Relaxed surfaces of GaSb (Pbam)

Miller indices refer to the conventional cell with roughly a = 14.9 Å, b = 7.3 Å, c = 4.3 Å. A slab's termination, or an adsorbate's site, needn't be the most stable one. Unless it was free, the lattice is the bulk crystal's, which may come from another functional.

A (100) slab (8 Ga and 8 Sb atoms), relaxed in r2SCAN+rVV10:
16
Lattice="4.3149 0 0 0 7.1966 0 0 0 26.7337" pbc="T T F"
Sb 0 5.654 6.879
Ga 0 0.886 7.728
Ga 2.157 5.001 8.298
Sb 2.157 2.254 8.367
Sb 2.157 5.802 10.83
Ga 2.157 1.254 10.872
Ga 0 4.864 12.002
Sb 0 2.193 12.061
Ga 0 2.332 14.731
Sb 0 5.004 14.672
Sb 2.157 1.394 15.904
Ga 2.157 5.943 15.862
Ga 2.157 2.195 18.436
Sb 2.157 4.942 18.366
Ga 0 6.31 19.006
Sb 0 1.543 19.855

A (100) slab (8 Ga and 8 Sb atoms), relaxed in r2SCAN+rVV10:
16
Lattice="4.3149 0 0 0 7.1966 0 0 0 26.8874" pbc="T T F"
Sb 2.157 5.589 6.855
Ga 2.157 0.733 7.92
Ga 0 4.884 8.232
Sb 0 2.119 8.48
Sb 0 5.213 10.906
Ga 0 2.567 11.14
Ga 2.157 6.126 12.115
Sb 2.157 1.586 12.293
Sb 2.157 5.184 14.594
Ga 2.157 2.528 14.773
Ga 0 6.166 15.747
Sb 0 1.614 15.982
Sb 0 5.717 18.408
Ga 0 1.285 18.655
Ga 2.157 4.332 18.967
Sb 2.157 1.99 20.032

A (601) slab (40 Ga and 40 Sb atoms), relaxed in r2SCAN+rVV10:
80
Lattice="7.1966 0 0 0 29.915 0 0 0 23.1726" pbc="T T F"
Sb 5.113 4.231 7.028
Sb 5.052 11.629 6.958
Sb 5.682 19.189 7.028
Sb 5.743 26.587 6.958
Sb 1.528 6.986 7.104
Sb 1.579 14.5 7.091
Sb 2.07 21.943 7.104
Sb 2.019 29.457 7.091
Ga 6.287 13.83 7.576
Ga 4.508 28.787 7.576
Ga 2.68 4.759 7.824
Ga 6.263 6.443 7.785
Ga 0.919 19.717 7.824
Ga 4.532 21.401 7.785
Ga 2.691 12.271 7.859
Ga 0.907 27.229 7.859
Ga 5.981 10.606 9.223
Ga 4.814 25.563 9.223
Ga 5.977 3.204 9.317
Ga 4.818 18.161 9.317
Sb 5.104 0.672 9.447
Ga 2.381 8.043 9.396
Sb 5.044 8.125 9.383
Sb 1.464 10.546 9.406
Sb 5.691 15.63 9.447
Ga 1.217 23.001 9.396
Sb 5.75 23.082 9.383
Sb 2.134 25.503 9.406
Ga 2.427 0.645 9.502
Sb 1.448 3.116 9.457
Ga 1.171 15.602 9.502
Sb 2.15 18.073 9.457
Sb 5.06 4.34 11.537
Ga 6.016 6.81 11.471
Sb 5.735 19.298 11.537
Ga 4.779 21.768 11.471
Ga 2.402 4.37 11.604
Sb 1.485 6.848 11.588
Sb 5.712 11.864 11.585
Ga 4.794 14.342 11.569
Sb 2.136 14.372 11.635
Ga 1.196 19.328 11.604
Sb 2.113 21.806 11.588
Sb 5.083 26.822 11.585
Sb 1.462 29.33 11.635
Ga 6.001 29.3 11.569
Ga 1.18 11.902 11.702
Ga 2.418 26.86 11.702
Sb 5.047 0.639 13.716
Sb 1.506 3.082 13.725
Ga 6.025 3.11 13.671
Sb 5.748 15.597 13.716
Sb 2.093 18.04 13.725
Ga 4.77 18.068 13.671
Sb 5.732 8.167 13.767
Sb 2.152 10.588 13.789
Ga 4.816 10.669 13.776
Sb 5.063 23.124 13.767
Sb 1.446 25.545 13.789
Ga 5.979 25.627 13.776
Ga 2.379 0.551 13.856
Ga 1.216 8.107 13.95
Ga 1.219 15.509 13.856
Ga 2.382 23.064 13.95
Ga 4.506 6.441 15.313
Ga 4.517 13.953 15.349
Ga 6.289 21.399 15.313
Ga 6.278 28.911 15.349
Ga 0.933 12.269 15.387
Ga 2.665 27.227 15.387
Ga 0.91 4.883 15.597
Ga 2.688 19.84 15.597
Sb 5.617 4.213 16.081
Sb 5.668 11.727 16.069
Sb 2.083 14.481 16.144
Sb 5.178 19.17 16.081
Sb 5.127 26.684 16.069
Sb 1.515 29.439 16.144
Sb 2.144 7.083 16.214
Sb 1.454 22.041 16.214

A (001) slab (24 Ga and 24 Sb atoms), relaxed in r2SCAN+rVV10 with the first 16 atoms held:
48
Lattice="7.1966 0 0 0 14.9886 0 0 0 25.0671" pbc="T T F"
Ga 5.983 2.468 11.455
Sb 1.434 2.557 11.455
Sb 5.033 4.938 11.455
Ga 2.385 5.027 11.455
Ga 4.812 9.962 11.455
Sb 2.164 10.051 11.455
Sb 5.762 12.432 11.455
Ga 1.214 12.521 11.455
Sb 5.061 1.267 13.612
Ga 2.396 1.391 13.612
Ga 5.994 6.104 13.612
Sb 1.462 6.227 13.612
Sb 5.734 8.762 13.612
Ga 1.203 8.885 13.612
Ga 4.801 13.598 13.612
Sb 2.136 13.721 13.612
Sb 1.477 2.381 6.909
Sb 5.075 5.113 6.909
Sb 2.121 9.875 6.909
Sb 5.72 12.608 6.909
Ga 6.225 2.889 7.64
Ga 2.627 4.605 7.64
Ga 4.57 10.384 7.64
Ga 0.971 12.099 7.64
Ga 2.331 1.434 9.235
Ga 5.929 6.06 9.235
Ga 1.268 8.928 9.235
Ga 4.866 13.555 9.235
Sb 5.008 1.261 9.3
Sb 1.41 6.234 9.3
Sb 5.787 8.755 9.3
Sb 2.189 13.728 9.3
Sb 1.407 2.617 15.748
Sb 5.005 4.878 15.748
Sb 2.192 10.111 15.748
Sb 5.79 12.372 15.748
Ga 5.946 2.375 15.844
Ga 2.347 5.12 15.844
Ga 4.849 9.869 15.844
Ga 1.251 12.614 15.844
Ga 2.648 1.101 17.469
Ga 6.247 6.394 17.469
Ga 0.95 8.595 17.469
Ga 4.548 13.888 17.469
Sb 5.166 1.354 18.155
Sb 1.567 6.141 18.155
Sb 5.629 8.848 18.155
Sb 2.031 13.635 18.155

A (201) slab (24 Ga and 24 Sb atoms), relaxed in r2SCAN+rVV10:
48
Lattice="7.1966 0 0 0 17.2954 0 0 0 23.1464" pbc="T T F"
Sb 1.519 3.273 6.893
Sb 1.584 7.582 6.899
Sb 2.079 11.92 6.893
Sb 2.014 16.229 6.899
Ga 6.318 7.364 7.638
Ga 4.476 16.012 7.638
Ga 6.311 3.249 7.766
Ga 4.484 11.897 7.766
Ga 2.158 5.42 8.338
Ga 1.441 14.068 8.338
Ga 2.222 1.177 8.386
Ga 1.376 9.825 8.386
Sb 4.925 1.161 8.534
Sb 4.888 5.342 8.472
Sb 5.87 9.809 8.534
Sb 5.907 13.99 8.472
Sb 1.365 1.102 10.892
Sb 1.401 5.352 10.878
Sb 2.234 9.75 10.892
Sb 2.197 14 10.878
Ga 5.915 1.113 11.009
Ga 5.925 5.321 10.951
Ga 4.88 9.761 11.009
Ga 4.87 13.968 10.951
Ga 2.316 3.229 12.137
Ga 1.282 11.877 12.137
Ga 1.271 7.669 12.195
Ga 2.327 16.317 12.195
Sb 4.963 3.239 12.255
Sb 5.795 7.638 12.269
Sb 5.832 11.887 12.255
Sb 5 16.285 12.269
Sb 1.327 3.181 14.612
Sb 2.271 11.828 14.612
Sb 2.308 7.648 14.674
Sb 1.29 16.295 14.674
Ga 5.821 3.165 14.76
Ga 5.039 7.569 14.808
Ga 4.974 11.812 14.76
Ga 5.756 16.217 14.808
Ga 2.713 1.093 15.38
Ga 0.886 9.74 15.38
Ga 0.878 5.625 15.509
Ga 2.72 14.273 15.509
Sb 5.613 5.408 16.248
Sb 5.182 14.055 16.248
Sb 5.117 1.069 16.253
Sb 5.678 9.717 16.253
